Relaxed structures from a DFT study of the bcc Mo(110) / about 7 Å of melt-quenched MoO2 / fcc Cu(111) junction

They can include metastable forms and reference structures, such as a clean host or a free molecule. Learned potentials proposed many of the starting structures, and made any amorphous part.

The stack (Cu70Mo69O28), relaxed in r2SCAN under constraints:
167
Lattice="6.7783 0 0 -0.1807 11.4159 0 0 0 40" pbc="T T F"
Mo 2.149 0.519 6.5
Mo 6.446 1.557 6.5
Mo 3.964 2.595 6.5
Mo 1.483 3.632 6.5
Mo 5.78 4.67 6.5
Mo 3.299 5.708 6.5
Mo 0.818 6.746 6.5
Mo 5.115 7.784 6.5
Mo 2.633 8.821 6.5
Mo 0.152 9.859 6.5
Mo 4.449 10.897 6.5
Mo 0 0 8.729
Mo 4.297 1.038 8.729
Mo 1.816 2.076 8.729
Mo 6.113 3.113 8.729
Mo 3.632 4.151 8.729
Mo 1.15 5.189 8.729
Mo 5.447 6.227 8.729
Mo 2.966 7.265 8.729
Mo 0.485 8.302 8.729
Mo 4.782 9.34 8.729
Mo 2.301 10.378 8.729
Mo 2.145 0.524 10.942
Mo 6.45 1.573 10.947
Mo 2.638 8.805 10.935
Mo 0.156 9.844 10.923
Mo 4.459 10.904 10.931
Mo 3.962 2.61 10.959
Mo 1.485 3.643 10.986
Mo 5.775 4.678 10.983
Mo 3.3 5.698 10.983
Mo 0.815 6.723 10.975
Mo 5.113 7.77 10.955
Mo 4.293 1.063 13.148
Mo 4.808 9.323 13.133
Mo 2.327 10.396 13.134
Mo 0.038 0.029 13.172
Mo 1.856 2.097 13.192
Mo 6.104 3.141 13.209
Mo 2.993 7.239 13.226
Mo 0.531 8.293 13.152
Mo 3.666 4.172 13.3
Mo 1.181 5.182 13.275
Mo 5.463 6.2 13.259
Mo 6.521 1.548 15.241
Mo 5.187 7.883 15.315
Mo 0.293 9.813 15.319
Mo 4.522 10.908 15.327
Mo 2.32 0.506 15.417
Mo 2.744 8.94 15.371
Mo 4.098 2.593 15.467
Mo 1.498 3.559 15.467
Mo 0.911 6.806 15.479
Mo 5.926 4.76 15.687
Mo 3.309 5.691 15.866
O 6.097 11.206 16.5
O 4.288 9.3 16.556
O 1.737 10.311 16.599
O 1.13 1.753 16.663
O 2.455 7.434 16.738
O -0.1 8.192 16.653
O 3.911 0.893 16.803
O 2.89 3.882 16.934
O 5.347 3.165 17.061
Mo 6.086 6.6 17.784
Mo 1.483 5.228 17.912
Mo 0.174 0.449 18.233
Mo 4.525 4.622 18.205
Mo 4.969 1.53 18.508
Mo 3.034 7.184 18.722
O 2.773 9.109 18.932
O 0.987 6.99 19.002
O 5.029 7.957 19.038
O 1.59 1.202 19.209
O 0.927 3.761 19.224
O 6.333 10.213 19.232
O 3.04 5.212 19.336
O 5.704 5.503 19.437
O 5.141 3.092 19.604
Mo 4.32 9.858 19.686
O 4.255 0.415 19.912
Mo 6.458 8.472 20.384
Mo 1.42 2.407 20.637
Mo 6.494 4.235 20.771
O 3.213 7.08 20.777
O 2.766 3.347 21.374
O 1.08 5.296 21.435
O 1.345 8.811 21.437
O 1.97 0.576 21.584
Mo 3.059 5.341 21.668
O 4.9 4.852 21.826
O 5.429 8.059 21.821
Mo 3.721 11.201 21.836
Mo 3.368 8.783 21.921
O -0.011 2.665 21.957
Mo 0.661 10.513 21.988
O 5.73 11.245 22.08
Cu 6.006 2.553 23.948
Cu 5.345 5.013 23.882
Cu 4.926 7.494 23.99
Cu 6.451 0.09 24.138
Cu 1.639 1.664 24.146
Cu 3.449 3.361 24.061
Cu 1.088 4.208 24.103
Cu 2.942 5.845 24.103
Cu 4.045 0.949 24.243
Cu 0.54 6.629 24.152
Cu 0.109 9.094 24.241
Cu 4.371 9.879 24.193
Cu 2.036 10.629 24.152
Cu 2.48 8.192 24.274
Cu 4.947 3.583 26.038
Cu 0.595 2.778 26.113
Cu 0.025 5.211 26.101
Cu 4.43 6.031 26.095
Cu 1.138 0.314 26.177
Cu 5.508 1.167 26.174
Cu 3.021 1.989 26.196
Cu 2.499 4.419 26.159
Cu 1.967 6.834 26.241
Cu 6.321 7.675 26.162
Cu 3.933 8.467 26.223
Cu 5.812 10.131 26.23
Cu 3.396 10.936 26.249
Cu 1.498 9.294 26.28
Cu 0.132 1.396 28.234
Cu 4.47 2.209 28.215
Cu 2.021 3.023 28.232
Cu 6.365 3.826 28.193
Cu 3.95 4.636 28.193
Cu 1.486 5.447 28.234
Cu 5.852 6.269 28.215
Cu 3.431 7.074 28.241
Cu 2.558 0.58 28.25
Cu 0.976 7.901 28.265
Cu 5.346 8.721 28.255
Cu 2.921 9.53 28.279
Cu 0.472 10.365 28.266
Cu 4.822 11.189 28.264
Cu 3.985 0.807 30.296
Cu 1.552 1.622 30.296
Cu 5.896 2.437 30.296
Cu 3.463 3.253 30.296
Cu 1.029 4.068 30.296
Cu 5.373 4.884 30.296
Cu 2.94 5.699 30.296
Cu 0.506 6.515 30.296
Cu 4.851 7.33 30.296
Cu 2.417 8.145 30.296
Cu -0.017 8.961 30.296
Cu 4.328 9.776 30.296
Cu 1.894 10.592 30.296
Cu 6.238 11.407 30.296
Cu 1.072 0.226 32.361
Cu 5.416 1.041 32.361
Cu 2.983 1.857 32.361
Cu 0.549 2.672 32.361
Cu 4.893 3.488 32.361
Cu 2.46 4.303 32.361
Cu 0.026 5.118 32.361
Cu 4.371 5.934 32.361
Cu 1.937 6.749 32.361
Cu 6.281 7.565 32.361
Cu 3.848 8.38 32.361
Cu 1.414 9.196 32.361
Cu 5.758 10.011 32.361
Cu 3.325 10.826 32.361

The stack (Cu70Mo69O28), relaxed in r2SCAN under constraints:
167
Lattice="6.7783 0 0 -0.1807 11.4159 0 0 0 40" pbc="T T F"
Mo 2.149 0.519 6.5
Mo 6.446 1.557 6.5
Mo 3.964 2.595 6.5
Mo 1.483 3.632 6.5
Mo 5.78 4.67 6.5
Mo 3.299 5.708 6.5
Mo 0.818 6.746 6.5
Mo 5.115 7.784 6.5
Mo 2.633 8.821 6.5
Mo 0.152 9.859 6.5
Mo 4.449 10.897 6.5
Mo 0 0 8.729
Mo 4.297 1.038 8.729
Mo 1.816 2.076 8.729
Mo 6.113 3.113 8.729
Mo 3.632 4.151 8.729
Mo 1.15 5.189 8.729
Mo 5.447 6.227 8.729
Mo 2.966 7.265 8.729
Mo 0.485 8.302 8.729
Mo 4.782 9.34 8.729
Mo 2.301 10.378 8.729
Mo 1.485 3.64 10.948
Mo 5.796 4.668 10.947
Mo 5.113 7.777 10.943
Mo 2.631 8.831 10.942
Mo 2.14 0.541 10.962
Mo 6.438 1.562 10.968
Mo 3.967 2.588 10.963
Mo 3.297 5.697 10.956
Mo 0.816 6.741 10.957
Mo 0.15 9.868 10.955
Mo 4.445 10.897 10.958
Mo 6.761 0.025 13.229
Mo 4.266 1.044 13.225
Mo 1.782 2.059 13.225
Mo 6.124 3.1 13.177
Mo 3.637 4.135 13.16
Mo 1.138 5.173 13.219
Mo 5.436 6.223 13.185
Mo 2.937 7.229 13.172
Mo 0.43 8.295 13.178
Mo 4.767 9.374 13.18
Mo 2.256 10.383 13.194
Mo 2.467 8.793 15.177
Mo 3.928 2.534 15.358
Mo 5.69 4.574 15.416
Mo 3.229 5.763 15.382
Mo 5.055 7.794 15.388
Mo 4.348 10.816 15.429
Mo 1.572 3.718 15.468
Mo 0.032 9.998 15.451
Mo 2.069 0.505 15.587
Mo 6.31 1.48 15.613
Mo 0.599 6.631 15.577
O 0.996 8.443 16.534
O 0.074 3.224 16.639
O 5.291 9.432 16.591
O 2.83 10.267 16.691
O 2.459 2.221 16.782
O 1.732 5.382 16.804
O 3.635 7.305 16.806
O 0.567 0.174 17.047
Mo 5.082 5.979 17.512
Mo 4.021 1.181 17.702
Mo 5.379 3.2 17.934
Mo 2.432 8.537 17.986
O 3.754 4.381 18.24
Mo 0.945 6.264 18.703
O 6.164 4.983 18.778
O 5.93 7.436 18.783
O 1.394 9.831 18.983
O 5.189 0.213 19.121
O 2.341 0.981 19.117
O 2.781 6.919 19.121
Mo 0.572 0.047 19.187
O 6.703 2.217 19.25
O 3.854 9.188 19.232
Mo 2.937 2.995 19.29
O 1.595 4.634 19.988
Mo 4.874 1.957 20.295
Mo 1.943 8.268 20.384
O 6.339 9.998 20.38
Mo 6.198 7.91 20.546
Mo 4.413 10.17 20.64
O 0.72 0.863 21.047
Mo 0.951 2.836 21.121
Mo 2.744 0.513 21.197
O 3.107 2.619 21.27
Mo 1.011 5.995 21.281
O 5.819 3.18 21.492
O 2.501 9.921 21.546
O 5.958 6.413 21.797
O 2.547 6.943 21.839
O 4.707 0.315 21.893
O 4.875 8.763 21.864
O 1.315 4.26 22.422
Cu 5.711 3.757 23.728
Cu 2.309 9.631 23.695
Cu 1.964 0.615 23.849
Cu 5.304 6.261 23.757
Cu 2.832 7.111 23.791
Cu 4.783 8.742 23.811
Cu 4.251 11.25 23.841
Cu 6.354 1.377 23.913
Cu 3.845 2.208 23.937
Cu 1.46 2.966 23.92
Cu 3.393 4.647 23.947
Cu 0.451 7.935 23.929
Cu -0.082 10.365 23.92
Cu 0.917 5.446 24.034
Cu 3.319 8.513 25.812
Cu 0.546 0.348 25.94
Cu 4.896 1.151 25.934
Cu 0.004 2.817 25.909
Cu 4.377 3.599 25.911
Cu 6.231 5.24 25.905
Cu 3.847 6.088 25.862
Cu 1.426 6.863 25.931
Cu 5.745 7.69 25.879
Cu 0.929 9.325 25.893
Cu 5.218 10.128 25.878
Cu 2.813 10.943 25.866
Cu 2.443 1.973 25.957
Cu 1.948 4.407 25.982
Cu 6.244 9.077 27.945
Cu 5.89 0.096 27.978
Cu 3.458 0.911 27.973
Cu 1.014 1.741 27.981
Cu 5.368 2.552 27.974
Cu 2.946 3.363 27.996
Cu 0.489 4.192 27.982
Cu 4.835 5.008 27.962
Cu 2.423 5.818 27.981
Cu -0.026 6.636 27.964
Cu 4.323 7.454 27.952
Cu 1.902 8.264 27.955
Cu 3.804 9.883 27.954
Cu 1.38 10.708 27.962
Cu 2.032 0.682 30.025
Cu 6.376 1.498 30.025
Cu 3.943 2.313 30.025
Cu 1.509 3.129 30.025
Cu 5.854 3.944 30.025
Cu 3.42 4.759 30.025
Cu 0.986 5.575 30.025
Cu 5.331 6.39 30.025
Cu 2.897 7.206 30.025
Cu 0.463 8.021 30.025
Cu 4.808 8.837 30.025
Cu 2.374 9.652 30.025
Cu -0.06 10.467 30.025
Cu 4.285 11.283 30.025
Cu 0.601 0.448 32.091
Cu 4.946 1.263 32.091
Cu 2.512 2.078 32.091
Cu 0.078 2.894 32.091
Cu 4.423 3.709 32.091
Cu 1.989 4.525 32.091
Cu 6.334 5.34 32.091
Cu 3.9 6.156 32.091
Cu 1.466 6.971 32.091
Cu 5.811 7.786 32.091
Cu 3.377 8.602 32.091
Cu 0.943 9.417 32.091
Cu 5.288 10.233 32.091
Cu 2.854 11.048 32.091

The stack (Cu70Mo69O28), relaxed in r2SCAN under constraints:
167
Lattice="6.7783 0 0 -0.1807 11.4159 0 0 0 40" pbc="T T F"
Mo 2.149 0.519 6.5
Mo 6.446 1.557 6.5
Mo 3.964 2.595 6.5
Mo 1.483 3.632 6.5
Mo 5.78 4.67 6.5
Mo 3.299 5.708 6.5
Mo 0.818 6.746 6.5
Mo 5.115 7.784 6.5
Mo 2.633 8.821 6.5
Mo 0.152 9.859 6.5
Mo 4.449 10.897 6.5
Mo 0 0 8.729
Mo 4.297 1.038 8.729
Mo 1.816 2.076 8.729
Mo 6.113 3.113 8.729
Mo 3.632 4.151 8.729
Mo 1.15 5.189 8.729
Mo 5.447 6.227 8.729
Mo 2.966 7.265 8.729
Mo 0.485 8.302 8.729
Mo 4.782 9.34 8.729
Mo 2.301 10.378 8.729
Mo 1.482 3.641 10.948
Mo 5.786 4.679 10.942
Mo 2.138 0.515 10.964
Mo 6.454 1.572 10.959
Mo 3.956 2.594 10.957
Mo 3.297 5.705 10.95
Mo 0.817 6.752 10.964
Mo 5.106 7.782 10.957
Mo 2.629 8.809 10.961
Mo 0.15 9.864 10.964
Mo 4.454 10.897 10.965
Mo 4.302 1.025 13.175
Mo 1.815 2.065 13.229
Mo 6.118 3.105 13.171
Mo 3.637 4.159 13.156
Mo 1.126 5.198 13.19
Mo 5.424 6.22 13.165
Mo 2.935 7.257 13.185
Mo 0.446 8.28 13.205
Mo 4.752 9.327 13.191
Mo 2.28 10.388 13.19
Mo 6.576 11.397 13.26
Mo 3.979 2.504 15.35
Mo 2.133 0.479 15.431
Mo 1.507 3.643 15.401
Mo 5.752 4.574 15.441
Mo 3.287 5.663 15.412
Mo 0.717 6.757 15.421
Mo 5.038 7.772 15.395
Mo 2.511 8.799 15.388
Mo 0.154 9.927 15.414
Mo 4.317 10.832 15.405
Mo 6.401 1.623 15.455
O 4.907 1.004 16.643
O 0.615 0.246 16.732
O 2.488 2.414 16.699
O 0.006 3.297 16.671
O 5.333 9.443 16.669
O 2.649 8.754 17.319
Mo 3.5 3.99 17.641
Mo 2.523 6.795 17.639
Mo 5.549 6.016 17.686
O 0.514 7.017 17.657
O 2.774 11.35 17.747
O 4.245 7.244 18.411
Mo 5.879 8.468 18.414
O 2.01 5.039 18.482
O 0.529 9.8 18.511
O 4.507 2.53 18.555
Mo 1.23 0.343 18.795
Mo 4.476 0.593 18.908
O 4.771 4.837 19.086
Mo 2.489 9.768 19.066
O 1.631 2.074 19.249
O 4.52 9.906 19.207
O 6.23 0.63 19.262
O 2.218 7.897 19.748
Mo 1.736 3.847 19.976
O 6.108 8.013 20.161
Mo 4.099 3.37 20.316
O 1.677 10.855 20.58
O 3.943 1.353 20.673
O 6.71 3.491 20.88
O 1.248 5.7 20.989
Mo 3.711 10.73 21.02
Mo 2.45 7.44 21.585
O 3.892 8.683 21.702
O 5.727 10.504 21.707
Mo 5.899 8.755 21.922
O 4.54 4.191 22.01
Mo 6.562 4.896 22.091
Mo 2.724 5.076 22.182
O 5.773 6.512 22.264
O 0.933 8.296 22.271
O 3.222 11.082 22.934
Cu 2.36 0.798 24.201
Cu 1.87 3.24 24.257
Cu 1.33 5.624 24.34
Cu 5.667 6.46 24.311
Cu 3.249 7.2 24.333
Cu 0.855 8.126 24.307
Cu 2.763 9.712 24.329
Cu 4.682 11.38 24.281
Cu -0.018 1.596 24.384
Cu 4.329 2.409 24.381
Cu 0.251 10.562 24.397
Cu 6.243 3.985 24.466
Cu 3.794 4.796 24.54
Cu 5.172 8.871 24.469
Cu 2.863 2.155 26.341
Cu 1.008 0.514 26.375
Cu 5.32 1.32 26.384
Cu 6.69 5.424 26.429
Cu 1.816 7.032 26.395
Cu 6.204 7.842 26.414
Cu 3.712 8.662 26.413
Cu 1.322 9.478 26.385
Cu 5.636 10.318 26.424
Cu 3.223 11.122 26.384
Cu 0.463 2.954 26.46
Cu 4.807 3.755 26.493
Cu 2.331 4.597 26.469
Cu 4.291 6.239 26.452
Cu 3.885 1.094 28.447
Cu 6.334 0.281 28.463
Cu 1.466 1.895 28.473
Cu 5.801 2.7 28.497
Cu 3.353 3.527 28.485
Cu 0.916 4.352 28.494
Cu 5.272 5.167 28.504
Cu 2.84 5.995 28.479
Cu 0.404 6.8 28.492
Cu 4.754 7.628 28.479
Cu 2.311 8.427 28.481
Cu -0.115 9.248 28.463
Cu 4.224 10.064 28.475
Cu 1.797 10.87 28.461
Cu 4.893 0.035 30.534
Cu 2.459 0.851 30.534
Cu 0.025 1.666 30.534
Cu 4.37 2.481 30.534
Cu 1.936 3.297 30.534
Cu 6.281 4.112 30.534
Cu 3.847 4.928 30.534
Cu 1.413 5.743 30.534
Cu 5.758 6.559 30.534
Cu 3.324 7.374 30.534
Cu 0.89 8.189 30.534
Cu 5.235 9.005 30.534
Cu 2.801 9.82 30.534
Cu 0.367 10.636 30.534
Cu 1.028 0.616 32.6
Cu 5.373 1.431 32.6
Cu 2.939 2.247 32.6
Cu 0.505 3.062 32.6
Cu 4.85 3.878 32.6
Cu 2.416 4.693 32.6
Cu -0.018 5.508 32.6
Cu 4.327 6.324 32.6
Cu 1.893 7.139 32.6
Cu 6.238 7.955 32.6
Cu 3.804 8.77 32.6
Cu 1.37 9.585 32.6
Cu 5.715 10.401 32.6
Cu 3.281 11.216 32.6

The stack (Cu70Mo69O28, net moment 3.7 μB), relaxed in r2SCAN under constraints:
167
Lattice="6.7783 0 0 -0.1807 11.4159 0 0 0 40" pbc="T T F"
Mo 2.149 0.519 6.5
Mo 6.446 1.557 6.5
Mo 3.964 2.595 6.5
Mo 1.483 3.632 6.5
Mo 5.78 4.67 6.5
Mo 3.299 5.708 6.5
Mo 0.818 6.746 6.5
Mo 5.115 7.784 6.5
Mo 2.633 8.821 6.5
Mo 0.152 9.859 6.5
Mo 4.449 10.897 6.5
Mo 0 0 8.729
Mo 4.297 1.038 8.729
Mo 1.816 2.076 8.729
Mo 6.113 3.113 8.729
Mo 3.632 4.151 8.729
Mo 1.15 5.189 8.729
Mo 5.447 6.227 8.729
Mo 2.966 7.265 8.729
Mo 0.485 8.302 8.729
Mo 4.782 9.34 8.729
Mo 2.301 10.378 8.729
Mo 2.145 0.524 10.942
Mo 6.45 1.573 10.947
Mo 2.638 8.805 10.935
Mo 0.156 9.844 10.923
Mo 4.459 10.905 10.931
Mo 3.962 2.61 10.959
Mo 1.485 3.644 10.987
Mo 5.774 4.678 10.983
Mo 3.3 5.697 10.981
Mo 0.815 6.723 10.974
Mo 5.113 7.771 10.955
Mo 4.294 1.064 13.149
Mo 4.809 9.324 13.133
Mo 2.327 10.398 13.133
Mo 0.039 0.029 13.172
Mo 1.858 2.099 13.194
Mo 6.104 3.141 13.209
Mo 2.991 7.239 13.223
Mo 0.53 8.293 13.152
Mo 3.666 4.172 13.3
Mo 1.181 5.182 13.274
Mo 5.462 6.2 13.257
Mo 6.524 1.547 15.24
Mo 5.186 7.882 15.314
Mo 0.294 9.817 15.318
Mo 4.523 10.911 15.328
Mo 2.322 0.505 15.421
Mo 2.742 8.939 15.367
Mo 4.1 2.591 15.472
Mo 1.503 3.56 15.468
Mo 0.901 6.804 15.476
Mo 5.925 4.755 15.678
Mo 3.308 5.69 15.85
O 6.099 11.203 16.504
O -0.098 8.195 16.649
O 4.287 9.299 16.551
O 1.738 10.309 16.601
O 1.131 1.755 16.667
O 2.462 7.426 16.721
O 3.912 0.893 16.809
O 2.898 3.893 16.937
O 5.355 3.165 17.063
Mo 6.082 6.62 17.804
Mo 1.497 5.261 17.915
Mo 0.179 0.467 18.228
Mo 4.551 4.634 18.197
Mo 4.975 1.541 18.509
Mo 3.044 7.233 18.74
O 0.99 7.01 19.003
O 5.072 8.024 19.029
O 2.794 9.163 18.959
O 1.595 1.224 19.211
O 0.942 3.802 19.247
O 3.062 5.24 19.342
O 6.369 10.247 19.255
O 5.689 5.541 19.467
O 5.165 3.121 19.6
Mo 4.348 9.917 19.689
O 4.282 0.473 19.963
Mo 6.473 8.512 20.404
Mo 1.43 2.431 20.63
Mo 6.494 4.271 20.79
O 3.243 7.14 20.79
O 2.79 3.341 21.347
O 1.045 5.328 21.462
O 1.364 8.841 21.457
O 2.003 0.617 21.599
Mo 3.095 5.35 21.588
O 5.453 8.1 21.839
O 4.974 4.85 21.936
Mo 3.387 8.822 21.938
Mo 3.759 11.236 21.866
O 0.004 2.679 21.954
Mo 0.702 10.551 22.002
O 5.765 11.266 22.111
Cu 5.442 4.987 23.932
Cu 6.091 2.527 23.967
Cu 5.007 7.47 24.025
Cu 3.548 3.335 24.095
Cu 1.189 4.174 24.133
Cu 3.033 5.811 24.138
Cu 6.535 0.069 24.173
Cu 1.727 1.643 24.163
Cu 0.635 6.602 24.167
Cu 4.451 9.859 24.211
Cu 2.114 10.606 24.156
Cu 4.125 0.927 24.276
Cu 2.569 8.163 24.29
Cu 0.19 9.07 24.253
Cu 0.68 2.748 26.135
Cu 5.037 3.555 26.07
Cu 0.115 5.183 26.126
Cu 4.52 6.003 26.124
Cu 1.226 0.286 26.199
Cu 5.591 1.139 26.203
Cu 3.106 1.962 26.225
Cu 2.589 4.388 26.187
Cu 6.411 7.646 26.179
Cu 4.019 8.44 26.243
Cu 5.897 10.102 26.249
Cu 2.056 6.807 26.261
Cu 1.583 9.266 26.294
Cu 3.477 10.907 26.269
Cu 4.558 2.181 28.243
Cu 6.454 3.797 28.218
Cu 4.038 4.608 28.219
Cu 5.941 6.241 28.239
Cu 2.645 0.552 28.273
Cu 0.22 1.367 28.257
Cu 2.107 2.995 28.258
Cu 1.575 5.419 28.255
Cu 3.518 7.046 28.262
Cu 1.063 7.873 28.285
Cu 5.434 8.692 28.275
Cu 3.007 9.502 28.299
Cu 0.559 10.336 28.286
Cu 4.908 11.158 28.285
Cu 4.074 0.779 30.318
Cu 1.641 1.594 30.318
Cu 5.985 2.41 30.318
Cu 3.551 3.225 30.318
Cu 1.118 4.04 30.318
Cu 5.462 4.856 30.318
Cu 3.029 5.671 30.318
Cu 0.595 6.487 30.318
Cu 4.939 7.302 30.318
Cu 2.506 8.118 30.318
Cu 0.072 8.933 30.318
Cu 4.417 9.748 30.318
Cu 1.983 10.564 30.318
Cu 6.327 11.379 30.318
Cu 1.161 0.198 32.383
Cu 5.505 1.014 32.383
Cu 3.071 1.829 32.383
Cu 0.638 2.644 32.383
Cu 4.982 3.46 32.383
Cu 2.549 4.275 32.383
Cu 0.115 5.091 32.383
Cu 4.459 5.906 32.383
Cu 2.026 6.721 32.383
Cu 6.37 7.537 32.383
Cu 3.937 8.352 32.383
Cu 1.503 9.168 32.383
Cu 5.847 9.983 32.383
Cu 3.414 10.799 32.383

The stack (Cu70Mo69O28, net moment 0.7 μB), relaxed in r2SCAN under constraints:
167
Lattice="6.7783 0 0 -0.1807 11.4159 0 0 0 40" pbc="T T F"
Mo 2.149 0.519 6.5
Mo 6.446 1.557 6.5
Mo 3.964 2.595 6.5
Mo 1.483 3.632 6.5
Mo 5.78 4.67 6.5
Mo 3.299 5.708 6.5
Mo 0.818 6.746 6.5
Mo 5.115 7.784 6.5
Mo 2.633 8.821 6.5
Mo 0.152 9.859 6.5
Mo 4.449 10.897 6.5
Mo 0 0 8.729
Mo 4.297 1.038 8.729
Mo 1.816 2.076 8.729
Mo 6.113 3.113 8.729
Mo 3.632 4.151 8.729
Mo 1.15 5.189 8.729
Mo 5.447 6.227 8.729
Mo 2.966 7.265 8.729
Mo 0.485 8.302 8.729
Mo 4.782 9.34 8.729
Mo 2.301 10.378 8.729
Mo 1.483 3.642 10.947
Mo 5.787 4.68 10.941
Mo 3.297 5.705 10.95
Mo 2.139 0.515 10.963
Mo 6.455 1.571 10.958
Mo 3.957 2.594 10.956
Mo 0.818 6.752 10.963
Mo 5.106 7.782 10.957
Mo 2.63 8.809 10.961
Mo 0.15 9.863 10.964
Mo 4.455 10.897 10.964
Mo 4.306 1.025 13.172
Mo 1.819 2.066 13.224
Mo 6.121 3.106 13.168
Mo 3.639 4.16 13.153
Mo 1.127 5.198 13.187
Mo 5.424 6.22 13.164
Mo 2.935 7.257 13.184
Mo 0.446 8.279 13.204
Mo 4.752 9.328 13.193
Mo 2.283 10.388 13.189
Mo 6.577 11.395 13.257
Mo 3.985 2.504 15.344
Mo 2.139 0.482 15.419
Mo 6.409 1.624 15.446
Mo 1.513 3.644 15.397
Mo 5.755 4.572 15.439
Mo 3.288 5.662 15.409
Mo 0.713 6.754 15.42
Mo 5.036 7.774 15.393
Mo 2.51 8.796 15.384
Mo 0.152 9.923 15.408
Mo 4.317 10.839 15.416
O 4.922 1.021 16.636
O 0.629 0.235 16.722
O 2.494 2.409 16.693
O 0.01 3.296 16.664
O 5.336 9.44 16.672
O 2.633 8.752 17.313
Mo 3.497 3.986 17.643
Mo 2.511 6.794 17.638
Mo 5.541 6.016 17.681
O 0.506 7.018 17.654
O 2.82 11.338 17.745
O 4.235 7.246 18.401
Mo 5.87 8.466 18.426
O 2.007 5.038 18.482
O 0.516 9.789 18.521
O 4.493 2.526 18.563
Mo 1.227 0.327 18.77
Mo 4.482 0.594 18.93
O 4.762 4.839 19.087
Mo 2.486 9.766 19.06
O 1.591 2.089 19.22
O 4.518 9.902 19.217
O 6.22 0.632 19.288
O 2.213 7.881 19.74
Mo 1.721 3.833 19.964
O 6.096 7.997 20.169
Mo 4.088 3.377 20.322
O 1.683 10.843 20.577
O 3.924 1.353 20.677
O 6.695 3.487 20.889
O 1.232 5.685 20.986
Mo 3.699 10.722 21.039
Mo 2.437 7.425 21.574
O 3.874 8.677 21.711
O 5.725 10.484 21.733
Mo 5.888 8.738 21.935
O 4.527 4.184 22.023
Mo 6.548 4.888 22.096
Mo 2.708 5.059 22.181
O 5.76 6.505 22.274
O 0.929 8.287 22.285
O 3.212 11.085 22.952
Cu 2.351 0.798 24.209
Cu 1.864 3.238 24.261
Cu 1.326 5.621 24.343
Cu 5.663 6.457 24.318
Cu 3.244 7.197 24.338
Cu 0.849 8.122 24.314
Cu 2.756 9.709 24.338
Cu 4.678 11.378 24.289
Cu -0.024 1.594 24.388
Cu 4.323 2.406 24.384
Cu 0.245 10.558 24.399
Cu 6.239 3.982 24.472
Cu 3.79 4.793 24.539
Cu 5.165 8.867 24.479
Cu 2.859 2.153 26.345
Cu 1.003 0.513 26.378
Cu 5.317 1.319 26.388
Cu 6.687 5.421 26.433
Cu 1.812 7.031 26.398
Cu 6.2 7.84 26.42
Cu 3.706 8.66 26.419
Cu 1.317 9.477 26.389
Cu 5.632 10.316 26.428
Cu 3.219 11.121 26.389
Cu 0.461 2.952 26.463
Cu 4.804 3.754 26.494
Cu 2.328 4.595 26.47
Cu 4.288 6.237 26.454
Cu 3.884 1.094 28.45
Cu 6.331 0.281 28.466
Cu 1.464 1.894 28.474
Cu 5.8 2.7 28.498
Cu 3.352 3.527 28.487
Cu 0.915 4.351 28.495
Cu 5.27 5.166 28.505
Cu 2.838 5.994 28.479
Cu 0.403 6.799 28.494
Cu 4.752 7.627 28.481
Cu 2.308 8.427 28.484
Cu -0.117 9.247 28.465
Cu 4.221 10.063 28.477
Cu 1.795 10.87 28.463
Cu 4.893 0.035 30.534
Cu 2.459 0.851 30.534
Cu 0.025 1.666 30.534
Cu 4.37 2.481 30.534
Cu 1.936 3.297 30.534
Cu 6.281 4.112 30.534
Cu 3.847 4.928 30.534
Cu 1.413 5.743 30.534
Cu 5.758 6.559 30.534
Cu 3.324 7.374 30.534
Cu 0.89 8.189 30.534
Cu 5.235 9.005 30.534
Cu 2.801 9.82 30.534
Cu 0.367 10.636 30.534
Cu 1.028 0.616 32.6
Cu 5.373 1.431 32.6
Cu 2.939 2.247 32.6
Cu 0.505 3.062 32.6
Cu 4.85 3.878 32.6
Cu 2.416 4.693 32.6
Cu -0.018 5.508 32.6
Cu 4.327 6.324 32.6
Cu 1.893 7.139 32.6
Cu 6.238 7.955 32.6
Cu 3.804 8.77 32.6
Cu 1.37 9.585 32.6
Cu 5.715 10.401 32.6
Cu 3.281 11.216 32.6
